Relaxed surfaces of K4UO5 (I4/m)

Miller indices refer to the conventional cell with roughly a = 8.6 Å, c = 5.0 Å. A slab's termination, or an adsorbate's site, needn't be the most stable one. Unless it was free, the lattice is the bulk crystal's, which may come from another functional.

A (110) slab (8 K, 10 O and 2 U atoms), relaxed in r2SCAN:
20
Lattice="4.8689 0 0 2.4344 6.1685 0 0 0 26.8692" pbc="T T F"
K 4.869 1.302 8.062
O 2.434 0.855 8.613
K 2.434 3.491 9.307
O 4.869 4.221 9.459
U 4.869 6.018 10.348
O 2.434 6.061 10.335
O 2.434 1.619 11.314
K 4.869 2.445 11.583
O 4.869 5.08 12.147
K 2.434 5.107 12.944
K 2.434 1.062 13.925
O 4.869 1.088 14.722
K 4.869 3.723 15.286
O 2.434 4.55 15.555
O 2.434 0.107 16.534
U 4.869 0.15 16.521
O 4.869 1.947 17.41
K 2.434 2.678 17.562
O 2.434 5.314 18.256
K 4.869 4.866 18.808

A (110) slab with CO added as an adsorbate (1 C, 16 K, 21 O and 4 U atoms), relaxed in r2SCAN with the first 20 atoms held:
42
Lattice="2.4344 6.1685 0 -7.3033 6.1685 0 0 0 26.8692" pbc="T T F"
K 0 1.302 6.812
K -2.434 7.471 6.812
O -4.869 7.023 7.363
O 0 7.023 7.363
K -2.434 3.491 8.057
K -4.869 9.659 8.057
O -4.869 4.221 8.209
O 0 4.221 8.209
U -4.869 6.018 9.098
U 0 6.018 9.098
O -2.434 6.061 9.085
O -4.869 12.23 9.085
O -4.869 7.787 10.064
O 0 7.787 10.064
K 0 2.445 10.333
K -2.434 8.614 10.333
O -4.869 5.08 10.897
O 0 5.08 10.897
K -2.434 5.107 11.694
K -4.869 11.275 11.694
K -4.855 7.258 12.643
K -0.017 7.327 12.668
O 0.006 1.072 13.3
O -2.446 7.287 13.513
K 0.024 3.814 13.992
O -2.454 4.598 14.315
K -2.464 9.894 14.252
O -4.86 10.769 14.516
U 0.006 0.268 15.204
U -2.486 6.336 15.284
O -4.977 6.354 15.284
O 0.203 6.369 15.269
O 0.002 2.064 15.898
O -2.478 8.074 16.212
K -2.406 2.669 16.579
K -4.956 8.834 16.785
O -2.458 5.333 16.991
O -4.887 11.911 17.424
K -0.063 5.286 17.961
K -4.803 5.378 17.996
C -0.154 0.565 18.435
O -6.402 7.334 18.708

A (110) slab (16 K, 20 O and 4 U atoms), relaxed in r2SCAN with the first 20 atoms held:
40
Lattice="2.4344 6.1685 0 -7.3033 6.1685 0 0 0 26.8692" pbc="T T F"
K 0 1.302 6.812
K -2.434 7.471 6.812
O -4.869 7.023 7.363
O 0 7.023 7.363
K -2.434 3.491 8.057
K -4.869 9.659 8.057
O -4.869 4.221 8.209
O 0 4.221 8.209
U -4.869 6.018 9.098
U 0 6.018 9.098
O -2.434 6.061 9.085
O -4.869 12.23 9.085
O -4.869 7.787 10.064
O 0 7.787 10.064
K 0 2.445 10.333
K -2.434 8.614 10.333
O -4.869 5.08 10.897
O 0 5.08 10.897
K -2.434 5.107 11.694
K -4.869 11.275 11.694
K -4.87 7.229 12.673
K -0.002 7.23 12.674
O -0.002 1.09 13.472
O -2.436 7.257 13.471
K -0.002 3.724 14.035
K -2.436 9.892 14.037
O -2.436 4.549 14.304
O -4.871 10.719 14.304
U -0.002 0.151 15.271
O -4.87 6.278 15.284
U -2.436 6.319 15.271
O -0.002 6.277 15.284
O -0.002 1.946 16.162
O -2.437 8.113 16.161
K -2.437 2.679 16.311
K -4.87 8.849 16.31
O -2.436 5.312 17.005
O -4.871 11.482 17.006
K -4.871 4.881 17.567
K -0.002 4.872 17.561

A (110) slab (16 K, 20 O and 4 U atoms), relaxed in HSE06+D4 with the first 20 atoms held:
40
Lattice="2.4344 6.1685 0 -7.3033 6.1685 0 0 0 26.8692" pbc="T T F"
K 0 1.302 6.812
K -2.434 7.471 6.812
O -4.869 7.023 7.363
O 0 7.023 7.363
K -2.434 3.491 8.057
K -4.869 9.659 8.057
O -4.869 4.221 8.209
O 0 4.221 8.209
U -4.869 6.018 9.098
U 0 6.018 9.098
O -2.434 6.061 9.085
O -4.869 12.23 9.085
O -4.869 7.787 10.064
O 0 7.787 10.064
K 0 2.445 10.333
K -2.434 8.614 10.333
O -4.869 5.08 10.897
O 0 5.08 10.897
K -2.434 5.107 11.694
K -4.869 11.275 11.694
K -4.869 7.237 12.671
K 0 7.237 12.671
O 0 1.073 13.468
O -2.434 7.241 13.468
K 0 3.719 14.053
K -2.434 9.887 14.053
O -2.434 4.556 14.286
O -4.869 10.725 14.286
U 0 0.133 15.238
U -2.434 6.302 15.238
O -4.869 6.27 15.258
O 0 6.27 15.258
O 0 1.89 16.134
O -2.434 8.058 16.134
K -2.434 2.673 16.285
K -4.869 8.841 16.285
O -2.434 5.305 16.962
O -4.869 11.474 16.962
K -4.869 5.054 17.599
K 0 5.054 17.599

A (110) slab with CO added as an adsorbate (1 C, 16 K, 21 O and 4 U atoms), relaxed in HSE06+D4 with the first 20 atoms held:
42
Lattice="2.4344 6.1685 0 -7.3033 6.1685 0 0 0 26.8692" pbc="T T F"
K 0 1.302 6.812
K -2.434 7.471 6.812
O -4.869 7.023 7.363
O 0 7.023 7.363
K -2.434 3.491 8.057
K -4.869 9.659 8.057
O -4.869 4.221 8.209
O 0 4.221 8.209
U -4.869 6.018 9.098
U 0 6.018 9.098
O -2.434 6.061 9.085
O -4.869 12.23 9.085
O -4.869 7.787 10.064
O 0 7.787 10.064
K 0 2.445 10.333
K -2.434 8.614 10.333
O -4.869 5.08 10.897
O 0 5.08 10.897
K -2.434 5.107 11.694
K -4.869 11.275 11.694
K -4.857 7.274 12.629
K -0.01 7.335 12.667
O 0.013 1.072 13.277
O -2.451 7.284 13.509
K 0.026 3.828 13.996
K -2.465 9.895 14.24
O -2.462 4.621 14.296
O -4.852 10.803 14.493
U 0.016 0.272 15.167
O 0.25 6.37 15.239
U -2.507 6.338 15.254
O -4.979 6.352 15.25
O 0.014 2.038 15.854
O -2.479 8.052 16.178
K -2.391 2.648 16.563
K -4.955 8.799 16.792
O -2.464 5.342 16.94
O -4.88 11.896 17.399
K -0.072 5.343 17.933
K -4.8 5.347 17.968
C -0.149 0.532 18.387
O -6.396 7.284 18.691
